Relaxed structures: I41/amd Sn(100) on Imma BaAg2(011)

6 cells of Sn(100) on 4 of BaAg2(011), with [001] along [100]; the film is strained by +3.6% and −0.9% in the plane and −1.2% along its normal. The learned potential PET-MAD placed the film on the substrate, for up to three pairs of terminations. DFT then relaxed up to 6 Å on each side of the interface, with the rest of the substrate held and the rest of the film rigid, and the same atoms of each slab alone.

The interface (Ag32Ba16Sn48), relaxed in r2SCAN+rVV10:
96
Lattice="-9.8991 0 0 0 -11.5626 0 0 0 33.6" pbc="T T F"
Ba -9.897 -9.379 6.578
Ba -4.948 -9.379 6.578
Ba -7.423 -3.597 6.578
Ba -2.473 -3.597 6.578
Ag -9.895 -5.891 7.013
Ag -4.946 -5.891 7.013
Ag -7.42 -0.109 7.013
Ag -2.471 -0.109 7.013
Ag -7.42 -6.999 7.63
Ag -2.47 -6.999 7.63
Ag -9.895 -1.218 7.63
Ag -4.945 -1.218 7.63
Ag -7.421 -9.527 8.937
Ag -2.471 -9.527 8.937
Ag -9.896 -3.746 8.937
Ag -4.946 -3.746 8.937
Ag -9.896 -10.58 9.917
Ag -4.947 -10.58 9.917
Ag -7.421 -4.798 9.917
Ag -2.472 -4.798 9.917
Ba -4.952 -7.14 10.036
Ba -0.002 -7.14 10.036
Ba -7.427 -1.359 10.036
Ba -2.477 -1.359 10.036
Ba -7.423 -9.619 12.443
Ba -0.06 -3.841 12.42
Ba -2.467 -9.642 12.451
Ag -2.476 -6.199 12.454
Ag -7.423 -6.106 12.498
Ba -4.885 -3.851 12.47
Ag -4.933 -0.354 12.493
Ag -0.004 -0.369 12.47
Ag -7.395 -1.442 13.432
Ag -9.887 -7.155 13.543
Ag -4.961 -7.21 13.487
Ag -2.483 -1.337 13.611
Ag -7.383 -4.051 14.73
Ag -4.891 -9.794 14.843
Ag -0.033 -9.738 14.864
Ag -2.551 -3.924 14.954
Ag -0.006 -5.018 15.635
Ag -7.441 -10.778 15.694
Ba -9.777 -1.651 15.67
Ba -7.378 -7.382 15.783
Ba -2.518 -7.345 15.759
Ba -5.038 -1.53 15.838
Ag -2.424 -10.851 15.957
Ag -5.011 -4.963 15.983
Sn -7.377 -3.955 17.788
Sn -4.31 -9.712 17.924
Sn -0.416 -9.574 17.929
Sn -0.709 -3.949 18.266
Sn -3.73 -3.777 18.296
Sn -7.305 -9.683 18.447
Sn -4.633 -6.703 18.488
Sn -1.489 -0.861 18.501
Sn -7.875 -1.028 18.599
Sn -1.254 -6.801 18.878
Sn -7.846 -6.644 19.031
Sn -4.629 -0.929 19.1
Sn -0.202 -9.685 21.015
Sn -3.469 -9.644 21.017
Sn -6.751 -3.854 20.956
Sn -3.368 -3.845 21.219
Sn -0.069 -3.843 21.206
Sn -6.688 -9.577 21.301
Sn -5.778 -6.687 21.262
Sn -9.175 -0.967 21.266
Sn -2.481 -0.929 21.276
Sn -2.695 -6.765 21.42
Sn -9.384 -6.78 21.477
Sn -6.129 -0.961 21.537
Sn -7.505 -9.626 24.181
Sn -4.205 -9.626 24.181
Sn -0.905 -9.626 24.181
Sn -8.219 -6.731 24.189
Sn -4.919 -6.731 24.189
Sn -1.619 -6.731 24.189
Sn -7.505 -3.845 24.181
Sn -4.205 -3.845 24.181
Sn -0.905 -3.845 24.181
Sn -8.219 -0.95 24.189
Sn -4.919 -0.95 24.189
Sn -1.619 -0.95 24.189
Sn -6.666 -9.617 27.038
Sn -3.366 -9.617 27.038
Sn -0.067 -9.617 27.038
Sn -9.077 -6.728 27.04
Sn -5.777 -6.728 27.04
Sn -2.478 -6.728 27.04
Sn -6.666 -3.836 27.038
Sn -3.366 -3.836 27.038
Sn -0.067 -3.836 27.038
Sn -9.077 -0.947 27.04
Sn -5.777 -0.947 27.04
Sn -2.478 -0.947 27.04

The strained slab of I41/amd Sn(100) alone (Sn48), relaxed in r2SCAN+rVV10:
48
Lattice="-9.8991 0 0 0 -11.5626 0 0 0 22.4" pbc="T T F"
Sn -7.242 -9.586 6.803
Sn -3.942 -9.587 6.803
Sn -0.642 -9.587 6.805
Sn -8.219 -6.707 6.905
Sn -4.919 -6.706 6.901
Sn -1.62 -6.706 6.9
Sn -7.843 -3.807 7.247
Sn -4.541 -3.806 7.247
Sn -1.243 -3.806 7.246
Sn -7.776 -0.893 7.253
Sn -4.478 -0.893 7.254
Sn -1.177 -0.893 7.256
Sn -6.695 -9.545 9.711
Sn -3.395 -9.546 9.711
Sn -0.094 -9.546 9.713
Sn -8.934 -6.737 9.763
Sn -5.633 -6.737 9.76
Sn -2.333 -6.737 9.759
Sn -9.669 -3.837 9.832
Sn -6.37 -3.837 9.832
Sn -3.069 -3.837 9.833
Sn -9.22 -0.868 9.854
Sn -5.921 -0.868 9.854
Sn -2.622 -0.868 9.855
Sn -7.433 -9.589 12.684
Sn -4.133 -9.589 12.684
Sn -0.833 -9.589 12.684
Sn -8.147 -6.694 12.691
Sn -4.847 -6.694 12.691
Sn -1.547 -6.694 12.691
Sn -7.433 -3.807 12.684
Sn -4.133 -3.807 12.684
Sn -0.833 -3.807 12.684
Sn -8.147 -0.913 12.691
Sn -4.847 -0.913 12.691
Sn -1.547 -0.913 12.691
Sn -9.893 -9.58 15.54
Sn -6.594 -9.58 15.54
Sn -3.294 -9.58 15.54
Sn -9.005 -6.691 15.543
Sn -5.705 -6.691 15.543
Sn -2.406 -6.691 15.543
Sn -9.893 -3.799 15.54
Sn -6.594 -3.799 15.54
Sn -3.294 -3.799 15.54
Sn -9.005 -0.909 15.543
Sn -5.705 -0.909 15.543
Sn -2.406 -0.909 15.543
